Relaxed structures: P21212 Pd7Se4(100) on P6/mmm YSi2(10-11)

2 cells of Pd7Se4(100) on 5 of YSi2(10-11), with [001] along [10-1-2]; the film is strained by −0.1% and −1.3% in the plane and +1.0% along its normal. The learned potential PET-MAD placed the film on the substrate, for up to three pairs of terminations. DFT then relaxed up to 6 Å on each side of the interface, with the rest of the substrate held and the rest of the film rigid, and the same atoms of each slab alone.

The interface (56 Pd, 32 Se, 50 Si and 25 Y atoms), relaxed in r2SCAN+rVV10:
163
Lattice="0 10.622 0 -10.1667 5.311 0 0 0 40.32" pbc="T T F"
Si -6.1 3.542 7.032
Si -2.033 3.542 7.032
Si -8.133 8.853 7.032
Si -4.066 8.853 7.032
Si 0 8.853 7.032
Y -0.006 1.392 7.743
Y -6.106 6.703 7.743
Y -2.04 6.703 7.743
Y -8.14 12.014 7.743
Y -4.073 12.014 7.743
Si -8.132 4.451 7.851
Si -4.065 4.451 7.851
Si -10.165 9.762 7.851
Si -6.098 9.762 7.851
Si -2.032 9.762 7.851
Si -8.133 5.806 9.806
Si -4.066 5.806 9.806
Si 0.001 5.806 9.806
Si -6.099 11.117 9.806
Si -2.033 11.117 9.806
Y -6.097 3.59 10.218
Y -2.031 3.59 10.218
Y -8.131 8.901 10.218
Y -4.064 8.901 10.218
Y -10.164 14.212 10.218
Si -10.164 6.628 10.655
Si -6.097 6.628 10.655
Si -2.03 6.628 10.655
Si -8.13 11.939 10.655
Si -4.064 11.939 10.655
Si -4.067 2.906 12.391
Si 0 2.906 12.391
Si -6.1 8.217 12.391
Si -2.033 8.217 12.391
Si -8.133 13.528 12.391
Y -8.133 5.951 12.831
Y -4.067 5.951 12.831
Y 0 5.951 12.831
Y -6.1 11.262 12.831
Y -2.033 11.262 12.831
Si -6.1 3.685 13.27
Si -2.033 3.685 13.27
Si -8.133 8.996 13.27
Si -4.067 8.996 13.27
Si 0 8.996 13.27
Si -4.064 10.576 14.941
Si -10.009 5.232 15.017
Si -2.051 5.201 15.047
Si -8.095 10.521 15.033
Si -6.115 5.203 15.108
Y -4.114 2.955 15.435
Y -10.105 8.214 15.389
Y -6.096 8.245 15.434
Y -2.046 8.24 15.41
Y -8.101 13.531 15.426
Si -1.943 11.217 15.765
Si -10.156 11.161 15.931
Si -6.069 11.288 15.939
Si -4.064 5.916 16.038
Si -8.061 5.983 16.135
Si -2.066 2.254 17.386
Si -0.054 7.599 17.425
Si -4.242 7.577 17.66
Y -3.912 10.504 17.785
Si -6.117 12.794 17.779
Si -8.014 7.575 17.862
Y -8.089 10.506 18.112
Y -0.069 10.493 18.084
Y -2.023 5.211 18.2
Y -6.056 5.167 18.37
Si -0.049 2.976 18.457
Si -8.238 13.642 18.592
Si -4.023 2.848 18.761
Si -2.325 8.394 18.901
Pd -1.934 2.001 19.699
Pd -0.321 7.537 19.726
Si -5.621 9.158 19.787
Pd -5.441 11.713 19.821
Pd -4.216 7.099 19.971
Pd -7.325 7.499 20.12
Pd -3.769 4.339 20.509
Pd -3.394 9.738 20.607
Se -9.288 10.771 20.605
Se -9.302 5.859 20.692
Pd -7.817 12.767 20.754
Se -6.348 4.136 21.237
Pd -1.423 5.609 21.54
Se -1.279 3.071 21.919
Se -1.27 8.544 21.851
Pd -1.285 11.107 21.901
Se -6.523 9.232 21.972
Pd -9.018 9.079 22.295
Pd -5.036 12.968 22.281
Pd -9.092 14.696 22.328
Pd -4.988 7.526 22.594
Se -3.571 5.613 22.771
Pd -7.146 5.862 22.826
Se -3.655 11.062 22.863
Pd -7.171 11.311 23
Pd -2.207 7.368 23.852
Pd -2.251 2.168 23.981
Se -8.627 12.972 23.97
Se -8.595 7.483 24.065
Pd -10.101 11.086 24.242
Pd -0.009 0.402 24.37
Pd -4.154 3.973 24.538
Pd -4.106 9.313 24.593
Se -6.389 4.948 25.128
Se -1.269 4.016 25.219
Pd -6.37 7.548 25.186
Se -1.391 9.242 25.205
Se -6.39 10.27 25.215
Pd -6.387 12.912 25.204
Pd -8.662 9.272 25.79
Pd -8.662 14.583 25.79
Pd -2.634 5.79 26.089
Pd -2.634 11.101 26.089
Se -4.161 2.323 26.41
Se -4.161 7.634 26.41
Pd -0.451 2.141 26.521
Pd -0.451 7.452 26.521
Pd -5.554 5.859 27.385
Pd -5.554 11.17 27.385
Se -9.251 5.658 27.469
Se -9.251 10.969 27.469
Pd -7.746 7.484 27.831
Pd -7.746 12.795 27.831
Pd -3.623 3.998 28.105
Pd -3.623 9.309 28.105
Se -1.332 3.095 28.691
Se -6.315 3.92 28.654
Pd -1.351 5.738 28.692
Se -1.332 8.406 28.691
Se -6.315 9.231 28.654
Pd -1.351 11.049 28.692
Pd -9.229 9.308 29.294
Pd -9.229 14.619 29.294
Pd -5.021 7.431 29.597
Pd -5.021 12.742 29.597
Se -3.492 5.64 30.016
Pd -7.202 5.714 29.991
Pd -7.202 11.025 29.991
Se -3.492 10.951 30.016
Se -8.687 7.476 30.842
Se -8.687 12.787 30.842
Pd -2.143 2.292 30.896
Pd -2.143 7.603 30.896
Pd -0.148 0.492 31.286
Pd -0.148 5.803 31.286
Pd -4.209 3.857 31.634
Pd -4.209 9.168 31.634
Pd -6.46 7.403 32.101
Pd -6.46 12.714 32.101
Se -6.474 4.868 32.235
Se -6.474 10.179 32.235
Pd -8.735 9.302 32.415
Pd -8.735 14.613 32.415
Se -1.105 3.9 32.478
Se -1.105 9.211 32.478
Pd -2.697 5.773 32.761
Pd -2.697 11.084 32.761
Se -4.329 7.447 33.321
Se -4.329 12.758 33.321

The strained slab of P21212 Pd7Se4(100) alone (56 Pd and 32 Se atoms), relaxed in r2SCAN+rVV10:
88
Lattice="0 10.622 0 -10.1667 5.311 0 0 0 26.88" pbc="T T F"
Pd -0.015 8.215 6.763
Se -9.584 5.475 7.092
Se -9.429 11.134 7.075
Pd -5.714 11.209 7.234
Pd -5.551 6.171 7.306
Pd -3.304 12.264 7.388
Pd -8.011 7.281 7.606
Pd -7.754 12.801 7.663
Pd -3.761 9.481 7.934
Pd -3.681 4.261 8.043
Se -6.479 9.131 8.147
Se -6.27 4.06 8.2
Se -1.512 3.117 8.365
Pd -1.31 5.917 8.505
Se -1.628 8.43 8.515
Pd -1.311 10.966 8.637
Pd -9.275 9.4 8.856
Pd -9.159 14.695 9.043
Pd -5.14 12.878 9.392
Pd -5.102 7.621 9.459
Pd -7.214 5.815 9.721
Pd -7.251 11.051 9.717
Se -3.607 11.066 9.818
Se -3.573 5.823 9.86
Se -8.62 7.699 10.598
Pd -2.108 2.203 10.679
Se -8.57 12.954 10.68
Pd -2.099 7.506 10.778
Pd -10.068 11.104 11.034
Pd -10.06 5.834 11.065
Pd -4.117 3.975 11.377
Pd -4.13 9.28 11.4
Se -6.419 4.914 11.935
Se -6.429 10.219 11.948
Pd -6.419 12.857 11.94
Se -1.238 4.033 11.987
Pd -6.446 7.552 11.961
Se -1.207 9.369 12.021
Pd -8.671 9.258 12.564
Pd -8.671 14.569 12.564
Pd -2.642 5.776 12.862
Pd -2.642 11.087 12.862
Se -4.17 2.308 13.184
Se -4.17 7.619 13.184
Pd -0.459 2.126 13.295
Pd -0.459 7.437 13.295
Se -9.259 5.644 14.242
Pd -5.562 5.845 14.158
Se -9.259 10.955 14.242
Pd -5.562 11.156 14.158
Pd -7.754 7.469 14.604
Pd -7.754 12.78 14.604
Pd -3.632 3.984 14.879
Pd -3.632 9.295 14.879
Se -6.323 3.906 15.427
Se -6.323 9.216 15.427
Se -1.34 3.08 15.464
Pd -1.359 5.724 15.466
Se -1.34 8.391 15.464
Pd -1.359 11.035 15.466
Pd -9.237 9.294 16.068
Pd -9.237 14.605 16.068
Pd -5.029 7.417 16.37
Pd -5.029 12.728 16.37
Se -3.5 5.625 16.789
Pd -7.21 5.7 16.764
Se -3.5 10.936 16.789
Pd -7.21 11.011 16.764
Se -8.695 7.462 17.616
Se -8.695 12.773 17.616
Pd -2.152 2.277 17.669
Pd -2.152 7.588 17.669
Pd -0.156 0.477 18.059
Pd -0.156 5.788 18.059
Pd -4.218 3.843 18.408
Pd -4.218 9.154 18.408
Pd -6.468 7.388 18.874
Pd -6.468 12.699 18.874
Se -6.482 4.854 19.008
Se -6.482 10.165 19.008
Pd -8.743 9.287 19.189
Pd -8.743 14.598 19.189
Se -1.113 3.886 19.251
Se -1.113 9.197 19.251
Pd -2.705 5.759 19.535
Pd -2.705 11.07 19.535
Se -4.337 7.433 20.095
Se -4.337 12.744 20.095

The interface (56 Pd, 32 Se, 50 Si and 25 Y atoms), relaxed in r2SCAN+rVV10:
163
Lattice="0 10.622 0 -10.1667 5.311 0 0 0 40.32" pbc="T T F"
Si -6.1 3.542 7.139
Si -2.033 3.542 7.139
Si -8.133 8.853 7.139
Si -4.066 8.853 7.139
Si 0 8.853 7.139
Y -0.006 1.392 7.849
Y -6.106 6.703 7.849
Y -2.04 6.703 7.849
Y -8.14 12.014 7.849
Y -4.073 12.014 7.849
Si -8.132 4.451 7.958
Si -4.065 4.451 7.958
Si -10.165 9.762 7.958
Si -6.098 9.762 7.958
Si -2.032 9.762 7.958
Si -8.133 5.806 9.913
Si -4.066 5.806 9.913
Si 0.001 5.806 9.913
Si -6.099 11.117 9.913
Si -2.033 11.117 9.913
Y -6.097 3.59 10.325
Y -2.031 3.59 10.325
Y -8.131 8.901 10.325
Y -4.064 8.901 10.325
Y -10.164 14.212 10.325
Si -10.164 6.628 10.761
Si -6.097 6.628 10.761
Si -2.03 6.628 10.761
Si -8.13 11.939 10.761
Si -4.064 11.939 10.761
Si -4.067 2.906 12.498
Si 0 2.906 12.498
Si -6.1 8.217 12.498
Si -2.033 8.217 12.498
Si -8.133 13.528 12.498
Y -8.133 5.951 12.937
Y -4.067 5.951 12.937
Y 0 5.951 12.937
Y -6.1 11.262 12.937
Y -2.033 11.262 12.937
Si -6.1 3.685 13.377
Si -2.033 3.685 13.377
Si -8.133 8.996 13.377
Si -4.067 8.996 13.377
Si 0 8.996 13.377
Si -1.996 5.247 15.082
Si -6.098 5.279 15.057
Si -8.094 10.514 15.174
Si -4.014 10.524 15.166
Si -0.018 10.531 15.152
Y -4.065 2.933 15.491
Y -0.011 2.921 15.482
Y -1.994 8.221 15.513
Y -8.115 13.559 15.521
Y -6.098 8.261 15.551
Si -4.042 6.012 15.948
Si -8.147 5.958 16.02
Si -10.124 11.249 16.039
Si -6.04 11.193 16.153
Si -2.014 11.218 16.169
Si -10.096 12.872 17.704
Si -6.048 12.919 17.685
Si -2.232 2.315 17.764
Si -8.15 7.481 17.829
Si -4.123 7.536 17.781
Y -6.011 5.224 17.921
Y -2.08 5.218 18.013
Y -8.109 10.54 18.323
Y -10.105 15.767 18.349
Y -3.959 10.519 18.422
Si -0.099 3.085 18.484
Si -2.046 8.193 18.766
Si -6.133 8.144 18.971
Si -4.156 3.216 19.123
Si -7.56 13.935 19.444
Pd -7.685 6.556 19.979
Pd -5.867 12.325 19.967
Pd -9.529 12.89 19.994
Se -1.681 0.886 20.36
Se -1.61 6.41 20.489
Pd -0.008 2.709 20.734
Pd -5.815 4.484 20.658
Pd -6.035 9.677 20.678
Se -8.659 9.936 21.192
Se -9.126 15.263 21.293
Se -3.745 8.818 21.468
Se -3.555 3.623 21.557
Pd -3.792 6.225 21.605
Pd -3.827 11.447 21.557
Pd -1.401 9.811 22.079
Pd -7.576 13.475 22.073
Pd -1.381 4.622 22.224
Pd -7.524 8.069 22.322
Se -6.095 6.167 22.625
Se -6.095 11.588 22.622
Pd -9.577 11.71 22.66
Pd -9.648 6.401 22.887
Pd -4.628 2.649 23.648
Pd -4.717 7.973 23.647
Se -0.875 8.106 23.749
Se -0.887 2.836 23.795
Pd -2.446 6.33 24.139
Pd -2.413 11.612 24.084
Pd -6.56 4.461 24.317
Pd -6.599 9.845 24.346
Se -3.781 9.821 24.949
Se -8.852 10.806 24.937
Pd -8.838 13.407 24.933
Se -3.785 4.508 24.974
Se -8.813 5.404 25.006
Pd -8.837 8.118 24.985
Pd -0.956 4.495 25.564
Pd -0.956 9.806 25.564
Pd -5.093 6.324 25.861
Pd -5.093 11.635 25.861
Se -6.613 8.172 26.178
Se -6.613 13.483 26.178
Pd -2.911 2.676 26.294
Pd -2.911 7.987 26.294
Se -1.534 0.885 27.241
Se -1.534 6.196 27.241
Pd -8.002 6.396 27.15
Pd -8.002 11.707 27.15
Pd -0.026 2.712 27.599
Pd -0.026 8.023 27.599
Pd -6.08 4.539 27.879
Pd -6.08 9.85 27.879
Pd -3.804 6.259 28.449
Se -8.767 9.775 28.435
Pd -3.804 11.57 28.449
Se -8.767 15.086 28.435
Se -3.81 3.61 28.482
Se -3.81 8.921 28.482
Pd -1.508 4.511 29.034
Pd -1.508 9.822 29.034
Pd -7.471 7.979 29.392
Pd -7.471 13.29 29.392
Se -5.957 6.166 29.773
Pd -9.665 6.269 29.769
Se -5.957 11.477 29.773
Pd -9.665 11.58 29.769
Se -0.93 2.759 30.645
Se -0.93 8.07 30.645
Pd -4.626 2.783 30.685
Pd -4.626 8.094 30.685
Pd -2.488 6.283 30.925
Pd -2.488 11.594 30.925
Pd -6.631 4.465 31.474
Pd -6.631 9.776 31.474
Pd -8.884 7.979 31.903
Pd -8.884 13.29 31.903
Se -8.932 5.451 32.009
Se -8.932 10.762 32.009
Se -3.66 4.569 32.209
Se -3.66 9.88 32.209
Pd -1.006 4.515 32.331
Pd -1.006 9.826 32.331
Pd -5.22 6.41 32.727
Pd -5.22 11.721 32.727
Pd -2.901 2.477 33.084
Pd -2.901 7.788 33.084
Se -6.822 8.118 33.222
Se -6.822 13.429 33.222

The strained slab of P21212 Pd7Se4(100) alone (56 Pd and 32 Se atoms), relaxed in r2SCAN+rVV10:
88
Lattice="0 10.622 0 -10.1667 5.311 0 0 0 26.88" pbc="T T F"
Se -1.738 6.146 6.877
Se -1.738 11.457 6.877
Pd -7.927 6.43 7.142
Pd -7.926 11.741 7.145
Pd -0.122 2.537 7.353
Pd -0.121 7.848 7.353
Pd -5.99 4.564 7.773
Pd -5.99 9.874 7.773
Se -8.882 9.751 8.004
Se -8.881 15.063 8.003
Se -3.797 3.559 8.183
Se -3.797 8.87 8.183
Pd -3.725 6.367 8.272
Pd -3.725 11.678 8.272
Pd -1.476 4.496 8.637
Pd -1.476 9.807 8.637
Pd -7.549 8.124 9.175
Pd -7.549 13.437 9.175
Pd -9.73 6.308 9.475
Se -6.033 6.281 9.454
Pd -9.73 11.619 9.475
Se -6.034 11.592 9.453
Pd -4.574 2.716 10.405
Se -0.905 2.865 10.42
Pd -4.574 8.027 10.405
Se -0.905 8.176 10.42
Pd -2.38 6.31 10.776
Pd -2.38 11.621 10.776
Pd -6.563 4.538 11.096
Pd -6.563 9.849 11.095
Se -3.729 4.558 11.718
Se -8.875 5.445 11.667
Pd -8.882 8.091 11.681
Se -3.729 9.869 11.718
Se -8.875 10.756 11.667
Pd -8.882 13.402 11.681
Pd -0.964 4.488 12.283
Pd -0.964 9.799 12.283
Pd -5.101 6.318 12.58
Pd -5.101 11.629 12.58
Se -6.62 8.166 12.897
Se -6.62 13.477 12.897
Pd -2.919 2.67 13.013
Pd -2.919 7.981 13.013
Pd -8.01 6.389 13.869
Pd -8.01 11.7 13.869
Se -1.542 0.879 13.96
Se -1.542 6.19 13.96
Pd -0.034 2.705 14.318
Pd -0.034 8.016 14.318
Pd -6.088 4.532 14.598
Pd -6.088 9.843 14.598
Se -3.818 3.603 15.201
Pd -3.812 6.252 15.168
Se -3.818 8.914 15.201
Se -8.775 9.768 15.154
Pd -3.812 11.563 15.168
Se -8.775 15.079 15.154
Pd -1.516 4.505 15.753
Pd -1.516 9.816 15.753
Pd -7.479 7.972 16.111
Pd -7.479 13.283 16.111
Se -5.964 6.16 16.492
Pd -9.673 6.263 16.488
Se -5.964 11.47 16.492
Pd -9.673 11.574 16.488
Pd -4.634 2.776 17.404
Se -0.938 2.753 17.364
Pd -4.634 8.088 17.404
Se -0.938 8.064 17.364
Pd -2.496 6.276 17.644
Pd -2.496 11.587 17.644
Pd -6.638 4.458 18.193
Pd -6.638 9.769 18.193
Pd -8.892 7.973 18.622
Pd -8.892 13.284 18.622
Se -8.94 5.444 18.727
Se -8.94 10.755 18.727
Se -3.667 4.562 18.928
Se -3.667 9.873 18.928
Pd -1.014 4.509 19.05
Pd -1.014 9.82 19.05
Pd -5.228 6.404 19.446
Pd -5.228 11.715 19.446
Pd -2.909 2.47 19.803
Pd -2.909 7.781 19.803
Se -6.83 8.112 19.941
Se -6.83 13.423 19.941

The interface (56 Pd, 32 Se, 50 Si and 25 Y atoms), relaxed in r2SCAN+rVV10:
163
Lattice="0 10.622 0 -10.1667 5.311 0 0 0 40.32" pbc="T T F"
Si -6.1 3.542 6.939
Si -2.033 3.542 6.939
Si -8.133 8.853 6.939
Si -4.066 8.853 6.939
Si 0 8.853 6.939
Y -0.006 1.392 7.65
Y -6.106 6.703 7.65
Y -2.04 6.703 7.65
Y -8.14 12.014 7.65
Y -4.073 12.014 7.65
Si -8.132 4.451 7.758
Si -4.065 4.451 7.758
Si -10.165 9.762 7.758
Si -6.098 9.762 7.758
Si -2.032 9.762 7.758
Si -8.133 5.806 9.713
Si -4.066 5.806 9.713
Si 0.001 5.806 9.713
Si -6.099 11.117 9.713
Si -2.033 11.117 9.713
Y -6.097 3.59 10.125
Y -2.031 3.59 10.125
Y -8.131 8.901 10.125
Y -4.064 8.901 10.125
Y -10.164 14.212 10.125
Si -10.164 6.628 10.562
Si -6.097 6.628 10.562
Si -2.03 6.628 10.562
Si -8.13 11.939 10.562
Si -4.064 11.939 10.562
Si -4.067 2.906 12.299
Si 0 2.906 12.299
Si -6.1 8.217 12.299
Si -2.033 8.217 12.299
Si -8.133 13.528 12.299
Y -8.133 5.951 12.738
Y -4.067 5.951 12.738
Y 0 5.951 12.738
Y -6.1 11.262 12.738
Y -2.033 11.262 12.738
Si -6.1 3.685 13.177
Si -2.033 3.685 13.177
Si -8.133 8.996 13.177
Si -4.067 8.996 13.177
Si 0 8.996 13.177
Si -6.112 5.231 14.93
Si -1.952 5.21 14.928
Si -4.107 10.559 14.943
Si -8.175 10.493 14.977
Si -10.104 15.849 14.992
Y -4.065 2.928 15.302
Y -0.004 2.912 15.282
Y -6.098 8.237 15.26
Y -2.017 8.272 15.307
Y -8.14 13.573 15.308
Si -4.014 5.95 15.762
Si -2.033 11.24 15.813
Si -6.156 11.278 15.827
Si -10.131 11.388 15.886
Si -8.083 6.027 15.981
Si -4.229 7.624 17.381
Si -2.025 2.123 17.588
Si -6.245 12.878 17.55
Si -9.981 12.831 17.741
Y -5.876 5.143 17.92
Y -1.942 5.167 17.908
Y -8.113 10.463 17.975
Y -4.227 10.571 18.023
Y -0.195 10.435 18.092
Si -8.043 7.035 18.198
Si -2.052 8.039 18.288
Si -4.111 2.949 18.401
Si -10.071 8.236 18.356
Si -6.217 8.352 19.063
Si -8.058 13.528 19.132
Pd -4.033 7.442 19.724
Pd -8.023 5.244 19.938
Se -2.445 9.619 20.079
Pd -9.872 9.462 20.301
Se -2.198 4.019 20.447
Pd -3.922 2.283 20.586
Pd -8.114 11.594 20.602
Se -5.582 11.129 20.667
Se -5.435 5.604 20.759
Se -0.008 1.357 20.955
Pd -0.168 9.499 21.135
Se -0.256 6.994 21.159
Pd -6.605 7.667 21.361
Pd -2.535 6.017 21.723
Pd -2.287 11.219 21.954
Pd -6.462 13.144 21.963
Pd -4.498 9.399 22.126
Se -8.03 9.512 22.145
Se -8.067 4.25 22.362
Pd -4.421 4.24 22.495
Pd -9.548 7.886 23.125
Se -3.11 7.753 23.318
Pd -9.448 13.084 23.299
Se -3.147 2.347 23.395
Pd -1.605 4.172 23.669
Pd -1.49 9.465 23.784
Pd -7.62 6.078 23.902
Pd -7.52 11.231 23.907
Se -0.166 0.724 24.535
Pd -5.313 7.733 24.503
Se -5.278 10.295 24.462
Se -5.364 5.131 24.591
Se -0.252 5.948 24.558
Pd -5.329 13.022 24.577
Pd -3.045 6.04 25.127
Pd -3.028 11.31 25.171
Pd -9.065 9.488 25.441
Pd -9.065 14.799 25.441
Se -7.545 7.64 25.757
Se -7.545 12.951 25.757
Pd -1.08 2.514 25.873
Pd -1.08 7.825 25.873
Pd -6.156 4.106 26.729
Pd -6.156 9.417 26.729
Se -2.457 4.305 26.82
Se -2.457 9.616 26.82
Pd -3.965 2.479 27.178
Pd -3.965 7.79 27.178
Pd -8.078 5.963 27.458
Pd -8.078 11.274 27.458
Se -0.211 1.589 28.063
Pd -0.222 4.255 28.059
Se -5.303 5.975 28.056
Se -0.211 6.9 28.063
Pd -0.222 9.566 28.059
Se -5.303 11.286 28.056
Pd -2.506 6.007 28.659
Pd -2.506 11.318 28.659
Pd -6.649 7.774 28.985
Pd -6.649 13.085 28.985
Se -8.169 4.303 29.295
Se -8.169 9.614 29.295
Pd -4.419 4.097 29.368
Pd -4.419 9.408 29.368
Pd -9.511 7.739 30.204
Pd -9.511 13.05 30.204
Se -3 2.375 30.416
Se -3 7.686 30.416
Pd -1.48 4.281 30.564
Pd -1.48 9.592 30.564
Pd -7.643 5.934 31.098
Pd -7.643 11.245 31.098
Se -5.337 4.953 31.504
Se -5.337 10.264 31.504
Pd -5.307 7.733 31.595
Pd -5.307 13.044 31.595
Se -0.003 0.44 31.752
Se -0.003 5.751 31.752
Pd -3.172 5.821 31.987
Pd -3.172 11.132 31.987
Pd -1.243 2.356 32.411
Pd -1.243 7.667 32.411
Pd -9.052 9.013 32.509
Pd -9.052 14.324 32.509
Se -7.273 7.407 33.137
Se -7.273 12.718 33.137
Pd -6.719 4.616 33.418
Pd -6.719 9.927 33.418

The strained slab of P21212 Pd7Se4(100) alone (56 Pd and 32 Se atoms), relaxed in r2SCAN+rVV10:
88
Lattice="0 10.622 0 -10.1667 5.311 0 0 0 26.88" pbc="T T F"
Se -2.337 4.129 6.692
Se -2.338 9.44 6.692
Pd -3.984 2.437 7.189
Pd -3.985 7.748 7.189
Se -5.536 5.835 7.498
Pd -8.112 5.959 7.532
Se -5.537 11.147 7.498
Pd -8.112 11.271 7.533
Se -0.212 1.512 7.851
Pd -0.228 4.044 7.93
Se -0.212 6.824 7.851
Pd -0.229 9.356 7.93
Pd -2.506 5.868 8.37
Pd -2.506 11.18 8.37
Pd -6.509 7.73 8.701
Pd -6.509 13.041 8.701
Pd -4.501 4.206 9.074
Se -8.096 9.462 9.132
Pd -4.502 9.517 9.075
Se -8.096 14.773 9.132
Se -3.113 2.327 10.029
Se -3.113 7.638 10.029
Pd -9.601 7.742 10.051
Pd -9.602 13.053 10.051
Pd -1.614 4.165 10.43
Pd -1.615 9.476 10.43
Pd -7.598 5.971 10.701
Pd -7.598 11.282 10.701
Se -5.299 5.06 11.285
Pd -5.282 7.71 11.289
Se -5.299 10.371 11.285
Pd -5.283 13.021 11.289
Se -0.277 0.608 11.369
Se -0.277 5.919 11.369
Pd -3.035 6.024 11.916
Pd -3.035 11.335 11.916
Pd -9.056 9.481 12.208
Pd -9.056 14.793 12.208
Se -7.537 7.633 12.525
Se -7.537 12.944 12.525
Pd -1.071 2.507 12.64
Pd -1.071 7.818 12.64
Pd -6.147 4.099 13.497
Pd -6.147 9.41 13.497
Se -2.448 4.298 13.587
Se -2.448 9.609 13.587
Pd -3.956 2.472 13.946
Pd -3.956 7.783 13.946
Pd -8.069 5.956 14.226
Pd -8.069 11.267 14.226
Se -0.202 1.583 14.831
Pd -0.214 4.248 14.827
Se -5.295 5.968 14.824
Se -0.202 6.894 14.831
Pd -0.214 9.559 14.827
Se -5.295 11.279 14.824
Pd -2.497 6.001 15.427
Pd -2.497 11.312 15.427
Pd -6.64 7.767 15.753
Pd -6.64 13.078 15.753
Pd -4.411 4.09 16.135
Se -8.16 4.297 16.063
Pd -4.411 9.402 16.135
Se -8.16 9.608 16.063
Pd -9.502 7.733 16.972
Pd -9.502 13.044 16.972
Se -2.991 2.368 17.184
Se -2.991 7.679 17.184
Pd -1.472 4.274 17.332
Pd -1.472 9.585 17.332
Pd -7.635 5.927 17.866
Pd -7.635 11.238 17.866
Se -5.328 4.946 18.271
Se -5.328 10.257 18.271
Pd -5.298 7.727 18.363
Pd -5.298 13.037 18.363
Se -10.161 5.745 18.52
Se -10.161 11.056 18.52
Pd -3.164 5.814 18.755
Pd -3.164 11.126 18.755
Pd -1.235 2.349 19.179
Pd -1.235 7.66 19.179
Pd -9.043 9.006 19.276
Pd -9.043 14.317 19.276
Se -7.264 7.4 19.905
Se -7.264 12.711 19.905
Pd -6.711 4.61 20.186
Pd -6.711 9.921 20.186
